Relaxed structures: C2/m TaAs2(10-1) on F-43m ScPtSb(110)

4 cells of TaAs2(10-1) on 4 of ScPtSb(110), with [1-11] along [1-10]; the film is strained by +0.2% and −4.3% in the plane and +1.3% along its normal. The learned potential PET-MAD placed the film on the substrate, for up to three pairs of terminations. DFT then relaxed up to 6 Å on each side of the interface, with the rest of the substrate held and the rest of the film rigid, and the same atoms of each slab alone.

The interface (64 As, 40 Pt, 40 Sb, 40 Sc and 32 Ta atoms), relaxed in r2SCAN+rVV10:
216
Lattice="-8.9639 0 0 -4.482 -12.6769 0 0 0 50.4" pbc="T T F"
Sb -11.202 -6.441 7.106
Sb -6.72 -6.441 7.106
Sb -6.72 -0.102 7.106
Sb -2.238 -0.102 7.106
Sc -11.202 -9.593 7.386
Sc -6.72 -9.593 7.386
Sc -6.72 -3.255 7.386
Sc -2.238 -3.255 7.386
Pt -8.962 -11.18 7.468
Pt -4.481 -11.18 7.468
Pt -8.963 -4.841 7.468
Pt -4.481 -4.841 7.468
Sb -8.964 -9.494 9.538
Sb -4.482 -9.494 9.538
Pt -11.208 -7.938 9.535
Pt -6.726 -7.938 9.535
Sc -8.963 -6.359 9.518
Sc -4.481 -6.359 9.518
Sb -8.964 -3.156 9.538
Sb -4.482 -3.156 9.538
Pt -6.726 -1.599 9.535
Pt -2.244 -1.599 9.535
Sc -8.963 -0.02 9.518
Sc -4.481 -0.02 9.518
Pt -8.964 -11.092 11.77
Pt -4.482 -11.092 11.77
Sc -11.205 -9.508 11.77
Sc -6.723 -9.508 11.77
Sb -6.723 -6.338 11.77
Sb -2.241 -6.338 11.77
Pt -8.964 -4.754 11.77
Pt -4.482 -4.754 11.77
Sc -6.723 -3.169 11.77
Sc -2.241 -3.169 11.77
Sb -6.723 0 11.77
Sb -2.241 0 11.77
Sb -8.964 -9.508 14.011
Sb -4.482 -9.508 14.011
Pt -11.205 -7.923 14.011
Pt -6.723 -7.923 14.011
Sc -8.964 -6.338 14.011
Sc -4.482 -6.338 14.011
Sb -8.964 -3.169 14.011
Sb -4.482 -3.169 14.011
Pt -6.723 -1.585 14.011
Pt -2.241 -1.585 14.011
Sc -4.482 0 14.011
Sc 0 0 14.011
Pt -8.964 -11.092 16.252
Pt -4.482 -11.092 16.252
Sc -11.205 -9.508 16.252
Sc -6.723 -9.508 16.252
Sb -6.723 -6.338 16.252
Sb -2.241 -6.338 16.252
Pt -8.964 -4.754 16.252
Pt -4.482 -4.754 16.252
Sc -6.723 -3.169 16.252
Sc -2.241 -3.169 16.252
Sb -6.723 0 16.252
Sb -2.241 0 16.252
Sb -8.964 -9.508 18.493
Sb -4.482 -9.508 18.493
Pt -11.205 -7.923 18.493
Pt -6.723 -7.923 18.493
Sc -8.964 -6.338 18.493
Sc -4.482 -6.338 18.493
Sb -8.964 -3.169 18.493
Sb -4.482 -3.169 18.493
Pt -6.723 -1.585 18.493
Pt -2.241 -1.585 18.493
Sc -4.482 0 18.493
Sc 0 0 18.493
Pt -8.964 -11.092 20.734
Pt -4.482 -11.092 20.734
Sc -11.205 -9.508 20.734
Sc -6.723 -9.508 20.734
Sb -6.723 -6.338 20.734
Sb -2.241 -6.338 20.734
Pt -8.964 -4.754 20.734
Pt -4.482 -4.754 20.734
Sc -6.723 -3.169 20.734
Sc -2.241 -3.169 20.734
Sb -6.723 0 20.734
Sb -2.241 0 20.734
Pt -11.21 -7.926 22.949
Sb -8.959 -9.518 22.969
Sb -4.489 -9.518 22.966
Pt -6.72 -7.924 22.997
Sc -8.959 -6.362 22.966
Sc -4.489 -6.351 22.984
Sb -8.977 -3.185 22.965
Sb -4.488 -3.189 22.985
Pt -6.733 -1.61 22.964
Pt -2.25 -1.596 22.974
Sc -4.49 -0.033 22.957
Sc -0.009 -0.023 22.966
Pt -8.989 -11.158 25.134
Sb -6.715 -12.647 25.216
Pt -4.483 -11.116 25.174
Sc -11.222 -9.554 25.157
Sc -6.705 -9.529 25.247
Sb -2.247 -6.353 25.185
Pt -8.972 -4.798 25.184
Pt -4.49 -4.806 25.246
Sc -6.735 -3.229 25.192
Sc -2.269 -3.155 25.223
Sb -6.773 -0.032 25.201
Sb -6.716 -6.392 25.291
Pt -11.182 -7.958 27.298
Sb -9.101 -3.082 27.278
Pt -6.758 -1.648 27.344
Sb -8.937 -9.641 27.37
Sc -8.964 -6.472 27.387
Sb -4.434 -3.061 27.392
Pt -2.266 -1.421 27.391
Sc -9.152 -12.588 27.503
Sb -4.416 -9.587 27.476
Sc -4.438 -6.494 27.458
Pt -6.716 -8.018 27.587
Sc -4.426 -12.495 27.687
As -11.243 -11.409 29.357
As -9.007 -4.883 29.493
As -10.15 -8.063 29.551
As -7.754 -1.725 29.614
As -3.198 -0.037 29.729
As -6.737 -9.287 29.832
As -5.577 -6.176 29.85
As -4.509 -3.153 30.051
Ta -8.986 -10.405 30.424
Ta -7.892 -7.135 30.594
Ta -5.574 -0.866 30.631
Ta -6.798 -4.018 30.742
Ta -11.665 -9.335 31.218
Ta -12.75 -12.456 31.259
Ta -10.577 -6.151 31.276
Ta -9.423 -2.936 31.255
As -5.109 -10.202 31.527
As -4.007 -7.039 31.613
As -2.84 -3.877 31.626
As -1.721 -0.67 31.608
As -10.583 -11.518 32.351
As -9.499 -8.395 32.361
As -8.441 -5.199 32.435
As -7.282 -1.983 32.439
As -7.901 -10.837 33.018
As -6.795 -7.673 33.042
As -5.667 -4.509 33.088
As -4.526 -1.335 33.065
As -4.518 -12.116 33.733
As -3.406 -9 33.714
As -2.293 -5.842 33.748
As -1.159 -2.63 33.739
Ta -5.756 -9.885 34.227
Ta -4.639 -6.739 34.247
Ta -3.506 -3.553 34.243
Ta -2.384 -0.369 34.24
Ta -9.554 -12 34.825
Ta -8.434 -8.831 34.825
Ta -7.313 -5.661 34.825
Ta -6.193 -2.492 34.825
As -10.799 -9.719 35.373
As -9.678 -6.55 35.373
As -8.558 -3.381 35.373
As -7.437 -0.211 35.373
As -7.404 -11.054 36.029
As -6.284 -7.885 36.029
As -5.163 -4.715 36.029
As -4.043 -1.546 36.029
As -4.692 -10.34 36.727
As -3.571 -7.171 36.727
As -2.451 -4.001 36.727
As -1.33 -0.832 36.727
As -10.265 -11.668 37.371
As -9.144 -8.499 37.371
As -8.024 -5.33 37.371
As -6.903 -2.161 37.371
Ta -12.626 -12.564 37.929
Ta -11.506 -9.395 37.929
Ta -10.385 -6.226 37.929
Ta -9.265 -3.057 37.929
Ta -6.341 -11.494 38.52
Ta -5.221 -8.325 38.52
Ta -4.1 -5.156 38.52
Ta -2.98 -1.987 38.52
As -8.707 -12.394 39.035
As -7.586 -9.225 39.035
As -6.466 -6.055 39.035
As -5.345 -2.886 39.035
As -4.189 -10.539 39.707
As -3.069 -7.37 39.707
As -1.948 -4.2 39.707
As -0.828 -1.031 39.707
As -10.449 -9.854 40.339
As -9.329 -6.685 40.339
As -8.208 -3.516 40.339
As -7.088 -0.347 40.339
As -7 -11.19 41.174
As -5.88 -8.02 41.174
As -4.759 -4.851 41.174
As -3.639 -1.682 41.174
Ta -9.451 -12.062 41.538
Ta -8.33 -8.893 41.538
Ta -7.21 -5.724 41.538
Ta -6.09 -2.555 41.538
Ta -12.098 -10.999 42.108
Ta -10.977 -7.83 42.108
Ta -9.857 -4.66 42.108
Ta -8.736 -1.491 42.108
As -5.438 -11.943 42.863
As -4.317 -8.774 42.863
As -3.197 -5.605 42.863
As -2.076 -2.435 42.863
As -9.907 -10.064 43.319
As -8.787 -6.894 43.319
As -7.666 -3.725 43.319
As -6.545 -0.556 43.319

The strained slab of C2/m TaAs2(10-1) alone (64 As and 32 Ta atoms), relaxed in r2SCAN+rVV10:
96
Lattice="-8.9639 0 0 -4.482 -12.6769 0 0 0 28" pbc="T T F"
As -11.193 -11.371 7.054
As -10.072 -8.202 7.054
As -8.952 -5.033 7.054
As -7.831 -1.864 7.054
As -7.824 -12.665 7.529
As -6.704 -9.496 7.529
As -5.583 -6.327 7.529
As -4.463 -3.158 7.529
Ta -8.997 -10.435 8.268
Ta -7.876 -7.266 8.268
Ta -6.755 -4.097 8.268
Ta -5.635 -0.928 8.268
Ta -12.794 -12.546 8.816
Ta -11.674 -9.377 8.816
Ta -10.553 -6.208 8.816
Ta -9.433 -3.038 8.816
As -5.141 -10.251 9.21
As -4.021 -7.081 9.21
As -2.9 -3.912 9.21
As -1.78 -0.743 9.21
As -10.662 -11.587 10.013
As -9.541 -8.418 10.013
As -8.421 -5.249 10.013
As -7.3 -2.08 10.013
As -7.933 -10.904 10.689
As -6.812 -7.735 10.689
As -5.692 -4.566 10.689
As -4.571 -1.396 10.689
As -4.533 -12.223 11.337
As -3.412 -9.054 11.337
As -2.292 -5.885 11.337
As -1.171 -2.716 11.337
Ta -5.768 -9.958 11.858
Ta -4.648 -6.789 11.858
Ta -3.527 -3.62 11.858
Ta -2.407 -0.451 11.858
Ta -9.579 -12.062 12.446
Ta -8.459 -8.893 12.446
Ta -7.338 -5.724 12.446
Ta -6.218 -2.555 12.446
As -10.824 -9.781 12.993
As -9.704 -6.612 12.993
As -8.583 -3.443 12.993
As -7.462 -0.274 12.993
As -7.43 -11.117 13.65
As -6.309 -7.947 13.65
As -5.189 -4.778 13.65
As -4.068 -1.609 13.65
As -4.717 -10.402 14.348
As -3.596 -7.233 14.348
As -2.476 -4.064 14.348
As -1.355 -0.895 14.348
As -10.29 -11.731 14.992
As -9.17 -8.562 14.992
As -8.049 -5.393 14.992
As -6.929 -2.223 14.992
Ta -12.651 -12.627 15.55
Ta -11.531 -9.458 15.55
Ta -10.41 -6.288 15.55
Ta -9.29 -3.119 15.55
Ta -6.367 -11.557 16.14
Ta -5.246 -8.388 16.14
Ta -4.126 -5.218 16.14
Ta -3.005 -2.049 16.14
As -8.732 -12.456 16.655
As -7.611 -9.287 16.655
As -6.491 -6.118 16.655
As -5.371 -2.949 16.655
As -4.215 -10.601 17.328
As -3.094 -7.432 17.328
As -1.974 -4.263 17.328
As -0.853 -1.094 17.328
As -10.474 -9.917 17.96
As -9.354 -6.748 17.96
As -8.233 -3.578 17.96
As -7.113 -0.409 17.96
As -7.025 -11.252 18.795
As -5.905 -8.083 18.795
As -4.784 -4.914 18.795
As -3.664 -1.744 18.795
Ta -9.476 -12.125 19.159
Ta -8.356 -8.955 19.159
Ta -7.235 -5.786 19.159
Ta -6.115 -2.617 19.159
Ta -12.123 -11.061 19.729
Ta -11.002 -7.892 19.729
Ta -9.882 -4.723 19.729
Ta -8.761 -1.554 19.729
As -5.463 -12.005 20.484
As -4.343 -8.836 20.484
As -3.222 -5.667 20.484
As -2.102 -2.498 20.484
As -9.932 -10.126 20.94
As -8.812 -6.957 20.94
As -7.691 -3.788 20.94
As -6.571 -0.618 20.94
